Relaxed structures from a DFT study of the aqueous equilibrium [Fe(NH3)4(H2O)2]³⁺ + NH3 ⇌ [Fe(NH3)5(H2O)]³⁺ + H2O

They can include metastable forms and fragments. Learned potentials proposed many of the starting structures.

A dissolved species (1 Fe, 17 H, 5 N and 1 O atoms, charge +3, sextet), relaxed in B3LYP-D4 in a continuum of water:
24
pbc="F F F"
Fe -0.026 -0.06 0.001
N -0.782 1.271 1.503
H -0.117 2.02 1.721
H -0.964 0.769 2.379
H -1.661 1.724 1.231
N 0.851 -1.41 -1.405
H 0.262 -1.54 -2.234
H 1.766 -1.088 -1.738
H 0.991 -2.337 -0.99
N 1.801 -0.073 1.13
H 1.629 -0.341 2.105
H 2.498 -0.728 0.761
H 2.242 0.852 1.149
N 0.561 1.558 -1.239
H 0.345 1.371 -2.224
H 0.084 2.43 -0.988
H 1.57 1.739 -1.184
N -1.956 -0.077 -0.923
H -2.672 -0.433 -0.281
H -2.258 0.857 -1.22
H -1.977 -0.676 -1.754
O -0.697 -1.777 1.049
H -1.441 -1.688 1.671
H -0.049 -2.363 1.478

A dissolved species (1 Fe, 17 H, 5 N and 1 O atoms, charge +3, sextet), relaxed in B3LYP-D4 in a continuum of water:
24
pbc="F F F"
Fe 0.019 0.031 0.04
N 2.014 -0.725 0.116
H 2.1 -1.546 0.725
H 2.675 -0.024 0.466
H 2.347 -1.007 -0.813
N -0.809 -1.768 0.852
H -0.87 -1.712 1.873
H -0.241 -2.591 0.628
H -1.755 -1.957 0.502
N -1.873 1.013 0.218
H -2.362 1.048 -0.683
H -2.501 0.547 0.88
H -1.771 1.983 0.538
N -0.351 -0.795 -1.882
H -1.357 -0.848 -2.078
H 0.017 -1.75 -1.957
H 0.074 -0.25 -2.639
N 0.77 1.822 -0.866
H 1.611 1.656 -1.428
H 0.085 2.273 -1.48
H 1.022 2.504 -0.143
O 0.415 0.771 1.993
H 1.066 0.317 2.556
H -0.323 1.009 2.581

A dissolved species (1 Fe, 17 H, 5 N and 1 O atoms, charge +3, sextet), relaxed in B3LYP-D4 in a continuum of water:
24
pbc="F F F"
Fe -0.01 0.036 -0.043
N -0.728 -1.341 -1.512
H -0.302 -2.267 -1.397
H -1.744 -1.472 -1.469
H -0.507 -1.03 -2.464
N 0.831 -1.479 1.188
H 0.248 -2.323 1.195
H 1.769 -1.766 0.887
H 0.912 -1.165 2.161
N 0.673 1.656 1.175
H 1.142 2.381 0.622
H -0.09 2.117 1.681
H 1.347 1.337 1.878
N -1.786 -0.163 1.135
H -2.507 0.493 0.817
H -1.62 0.03 2.128
H -2.189 -1.104 1.079
N 1.827 0.175 -1.137
H 2.622 0.433 -0.543
H 1.75 0.894 -1.864
H 2.078 -0.701 -1.605
O -0.917 1.538 -1.242
H -1.124 2.406 -0.855
H -1.674 1.317 -1.814

A dissolved species (1 Fe, 17 H, 5 N and 1 O atoms, charge +3, sextet), relaxed in B3LYP-D4 in a continuum of water:
24
pbc="F F F"
Fe -0.042 0.038 -0.016
N 0.12 1.139 1.809
H -0.104 2.132 1.681
H -0.506 0.785 2.54
H 1.073 1.096 2.187
N 1.837 -0.94 0.182
H 1.809 -1.882 -0.223
H 2.603 -0.44 -0.28
H 2.099 -1.048 1.168
N -0.472 -0.828 -1.921
H 0.36 -1.261 -2.335
H -1.192 -1.557 -1.868
H -0.807 -0.128 -2.591
N -0.879 -1.639 1.021
H -0.736 -2.521 0.519
H -1.89 -1.524 1.147
H -0.472 -1.76 1.955
N 0.925 1.669 -1.015
H 1.369 1.385 -1.895
H 0.245 2.401 -1.244
H 1.655 2.104 -0.441
O -1.949 0.957 -0.202
H -2.63 0.556 -0.77
H -2.416 1.266 0.594

A dissolved species (1 Fe, 17 H, 5 N and 1 O atoms, charge +3, doublet), relaxed in B3LYP-D4 in a continuum of water:
24
pbc="F F F"
Fe 0.049 0.017 0.06
N 0.873 1.652 -0.765
H 0.44 2.528 -0.455
H 1.867 1.719 -0.524
H 0.823 1.653 -1.789
N -1.202 1.078 1.213
H -1.323 2.046 0.898
H -0.856 1.126 2.177
H -2.142 0.673 1.259
N 1.268 -1.098 -1.073
H 0.791 -1.921 -1.456
H 1.669 -0.601 -1.875
H 2.055 -1.454 -0.521
N -1.336 0.065 -1.352
H -0.986 -0.243 -2.265
H -1.697 1.016 -1.487
H -2.147 -0.523 -1.13
N -0.691 -1.659 0.871
H -1.454 -1.508 1.539
H -1.055 -2.303 0.16
H 0.042 -2.17 1.373
O 1.402 0.144 1.499
H 2.35 0.07 1.294
H 1.26 -0.308 2.348

A dissolved species (1 Fe, 17 H, 5 N and 1 O atoms, charge +3, doublet), relaxed in B3LYP-D4 in a continuum of water:
24
pbc="F F F"
Fe 0.048 -0.037 -0.044
N -1.805 -0.543 -0.626
H -1.793 -0.998 -1.545
H -2.268 -1.196 0.014
H -2.426 0.268 -0.712
N -0.09 1.661 -1.1
H -0.352 1.447 -2.069
H -0.807 2.3 -0.744
H 0.783 2.196 -1.15
N 1.885 0.482 0.556
H 2.108 0.112 1.487
H 2.594 0.108 -0.081
H 2.033 1.494 0.609
N 0.148 -1.797 0.915
H -0.577 -1.917 1.629
H 1.047 -1.954 1.381
H 0.031 -2.568 0.249
N -0.701 0.872 1.545
H -1.726 0.886 1.56
H -0.388 1.846 1.62
H -0.408 0.406 2.412
O 0.891 -0.955 -1.588
H 1.34 -0.431 -2.272
H 0.433 -1.681 -2.046

A dissolved species (1 Fe, 17 H, 5 N and 1 O atoms, charge +3, doublet), relaxed in B3LYP-D4 in a continuum of water:
24
pbc="F F F"
Fe -0.053 -0.01 0.051
N 1.691 0.451 -0.756
H 2.087 1.293 -0.321
H 2.389 -0.291 -0.635
H 1.636 0.648 -1.76
N -0.952 0.277 -1.72
H -0.549 -0.299 -2.466
H -0.904 1.248 -2.046
H -1.947 0.036 -1.672
N -0.452 1.907 0.479
H -1.46 2.085 0.416
H -0.172 2.176 1.427
H 0 2.571 -0.159
N 0.864 -0.286 1.808
H 1.374 0.55 2.114
H 1.545 -1.052 1.808
H 0.18 -0.492 2.543
N 0.228 -1.94 -0.411
H -0.666 -2.371 -0.672
H 0.604 -2.506 0.356
H 0.854 -2.077 -1.211
O -1.763 -0.449 0.956
H -1.927 -1.358 1.261
H -2.607 -0.112 0.61

A dissolved species (1 Fe, 17 H, 5 N and 1 O atoms, charge +3, doublet), relaxed in B3LYP-D4 in a continuum of water:
24
pbc="F F F"
Fe 0.055 0.045 0.014
N 0.452 -1.001 1.674
H -0.189 -0.809 2.45
H 1.4 -0.811 2.016
H 0.404 -2.012 1.506
N -0.881 1.452 1.093
H -0.787 1.334 2.106
H -0.478 2.369 0.874
H -1.884 1.523 0.896
N -0.354 1.034 -1.682
H -0.513 0.41 -2.48
H -1.184 1.632 -1.612
H 0.429 1.645 -1.939
N 1.07 -1.274 -1.11
H 0.468 -1.869 -1.688
H 1.657 -1.905 -0.555
H 1.702 -0.794 -1.759
N -1.658 -0.931 -0.165
H -2.292 -0.501 -0.845
H -1.52 -1.9 -0.472
H -2.167 -0.977 0.725
O 1.716 1.108 0.216
H 2.478 0.951 -0.368
H 2.074 1.28 1.104

A dissolved species (1 Fe, 17 H, 5 N and 1 O atoms, charge +3, doublet), relaxed in B3LYP-D4 in a continuum of water:
24
pbc="F F F"
Fe -0.051 -0.006 0.061
N -1.022 -1.135 -1.278
H -0.792 -2.133 -1.237
H -0.831 -0.837 -2.241
H -2.037 -1.061 -1.151
N 0.653 -1.694 0.889
H 1.054 -2.337 0.199
H 1.383 -1.533 1.59
H -0.099 -2.204 1.362
N 1.59 0.068 -1.043
H 1.743 0.991 -1.461
H 1.582 -0.61 -1.812
H 2.425 -0.139 -0.484
N -0.81 1.626 -0.815
H -1.821 1.688 -0.654
H -0.682 1.605 -1.833
H -0.406 2.51 -0.493
N 0.875 1.183 1.387
H 1.35 1.977 0.944
H 0.203 1.579 2.052
H 1.586 0.699 1.944
O -1.582 -0.105 1.309
H -2.226 -0.83 1.234
H -2.084 0.698 1.53

A dissolved species (1 Fe, 17 H, 5 N and 1 O atoms, charge +3, doublet), relaxed in B3LYP-D4 in a continuum of water:
24
pbc="F F F"
Fe 0.067 0.005 -0.038
N 0.246 1.994 0.095
H 0.253 2.319 1.068
H -0.499 2.516 -0.378
H 1.133 2.299 -0.319
N -1.163 0.277 -1.602
H -1.418 -0.599 -2.069
H -0.732 0.87 -2.319
H -2.044 0.733 -1.346
N -0.101 -1.993 -0.125
H 0.684 -2.417 -0.629
H -0.954 -2.304 -0.601
H -0.118 -2.428 0.803
N 1.349 -0.196 1.488
H 1.456 -1.153 1.836
H 2.281 0.121 1.203
H 1.082 0.376 2.297
N -1.505 -0.007 1.162
H -1.291 -0.392 2.088
H -2.264 -0.581 0.78
H -1.898 0.929 1.313
O 1.635 0.004 -1.251
H 1.58 0.394 -2.14
H 2.222 -0.768 -1.315

A dissolved species (1 Fe, 17 H, 5 N and 1 O atoms, charge +3, doublet), relaxed in B3LYP-D4 in a continuum of water:
24
pbc="F F F"
Fe -0.033 -0.05 -0.049
N 1.794 -0.889 -0.043
H 1.9 -1.613 0.675
H 2.002 -1.341 -0.94
H 2.548 -0.213 0.118
N -0.578 -0.952 1.661
H -1.084 -0.322 2.292
H 0.215 -1.318 2.197
H -1.202 -1.746 1.483
N -1.855 0.774 -0.153
H -1.812 1.795 -0.237
H -2.46 0.577 0.65
H -2.349 0.436 -0.985
N 0.474 0.885 -1.745
H 0.11 0.371 -2.553
H 0.081 1.831 -1.8
H 1.485 0.985 -1.884
N 0.672 1.428 1.061
H -0.07 1.951 1.538
H 1.215 2.108 0.518
H 1.298 1.08 1.796
O -0.733 -1.547 -1.147
H -1.487 -2.08 -0.841
H -0.131 -2.151 -1.613

A dissolved species with 12 outer waters (1 Fe, 41 H, 5 N and 13 O atoms, charge +3, sextet), relaxed in B3LYP-D4 in a continuum of water:
60
pbc="F F F"
Fe 0.522 -0.311 -0.43
N 2.289 -1.519 -0.498
H 3.12 -0.943 -0.339
H 2.417 -1.983 -1.403
H 2.271 -2.241 0.238
N -0.576 -1.97 0.394
H -1.086 -1.66 1.23
H 0.008 -2.766 0.665
H -1.282 -2.289 -0.281
N -1.332 0.74 -0.154
H -2.047 0.462 -0.833
H -1.696 0.533 0.781
H -1.232 1.755 -0.235
N -0.03 -0.798 -2.428
H -0.798 -1.478 -2.448
H 0.766 -1.176 -2.962
H -0.361 0.046 -2.907
N 1.518 1.384 -1.299
H 2.394 1.114 -1.769
H 0.921 1.831 -2.002
H 1.746 2.093 -0.599
O 1.169 0.397 1.389
H 1.161 -0.179 2.204
H 0.879 1.323 1.627
O -2.717 -2.096 -1.797
H -2.968 -1.21 -2.146
H -3.223 -2.731 -2.325
O 2.539 -1.77 -3.562
H 2.794 -2.125 -4.426
H 3.117 -0.987 -3.415
O -1.039 2.237 -2.989
H -1.043 2.802 -3.776
H -0.975 2.855 -2.225
O -2.295 -0.388 2.518
H -3.222 -0.659 2.442
H -1.95 -0.86 3.312
O -0.69 3.814 -0.692
H -1.405 4.433 -0.482
H -0.296 3.571 0.179
O -1.151 -1.638 4.697
H -1.383 -2.568 4.852
H -1.297 -1.195 5.549
O 1.79 -3.388 1.77
H 2.37 -4.055 2.165
H 1.66 -2.703 2.466
O -3.172 0.482 -2.751
H -3.97 0.984 -2.529
H -2.462 1.157 -2.88
O 1.262 -1.258 3.464
H 1.935 -1.032 4.125
H 0.422 -1.392 3.968
O 0.267 2.876 1.757
H 0.814 3.477 2.286
H -0.567 2.732 2.285
O -1.972 2.291 3.126
H -2.154 1.343 2.915
H -2.758 2.773 2.829
O 3.968 0.486 -2.818
H 4.773 0.283 -2.314
H 4.261 1.094 -3.515

A dissolved species with 12 outer waters (1 Fe, 41 H, 5 N and 13 O atoms, charge +3, doublet), relaxed in B3LYP-D4 in a continuum of water:
60
pbc="F F F"
Fe 0.904 -0.066 -0.393
N 0.708 -1.255 1.212
H -0.124 -1.054 1.778
H 1.52 -1.176 1.828
H 0.641 -2.24 0.943
N 0.071 1.453 0.62
H 0.081 1.309 1.633
H 0.597 2.313 0.446
H -0.897 1.649 0.362
N 1.091 1.079 -2.026
H 1.01 0.529 -2.893
H 0.39 1.824 -2.073
H 2.009 1.532 -2.034
N 1.804 -1.557 -1.383
H 1.76 -1.429 -2.4
H 1.345 -2.455 -1.183
H 2.792 -1.643 -1.124
N -0.864 -0.629 -1.089
H -1.521 0.161 -1.184
H -0.791 -1.07 -2.01
H -1.33 -1.316 -0.481
O 2.626 0.601 0.278
H 3.442 0.098 0.015
H 2.664 0.757 1.267
O -1.95 -0.782 2.641
H -2.449 -1.088 3.414
H -2.47 -0.011 2.275
O -0.662 -3.083 -3.394
H -1.625 -3.042 -3.49
H -0.504 -3.379 -2.464
O 4.69 -0.9 -0.53
H 5.241 -1.263 0.182
H 5.314 -0.476 -1.141
O -2.797 1.624 -1.066
H -2.309 2.441 -1.334
H -3.594 1.599 -1.617
O -2.198 -2.728 0.681
H -3.131 -2.844 0.45
H -2.18 -2.077 1.424
O -1.292 3.836 -1.68
H -0.57 3.948 -1.041
H -0.852 3.81 -2.545
O 0.788 -0.903 -4.221
H 0.253 -1.703 -4.001
H 1.31 -1.143 -5.001
O -0.127 -3.826 -0.778
H -0.032 -4.78 -0.633
H -0.883 -3.543 -0.214
O -0.038 1.057 3.782
H -0.546 1.884 3.63
H -0.649 0.345 3.499
O 2.574 0.946 2.909
H 3.027 1.736 3.241
H 1.645 1.012 3.242
O -3.245 1.375 1.688
H -3.141 1.492 0.716
H -2.726 2.102 2.096
O -1.611 3.258 3.026
H -2.048 3.812 3.693
H -1.141 3.882 2.451
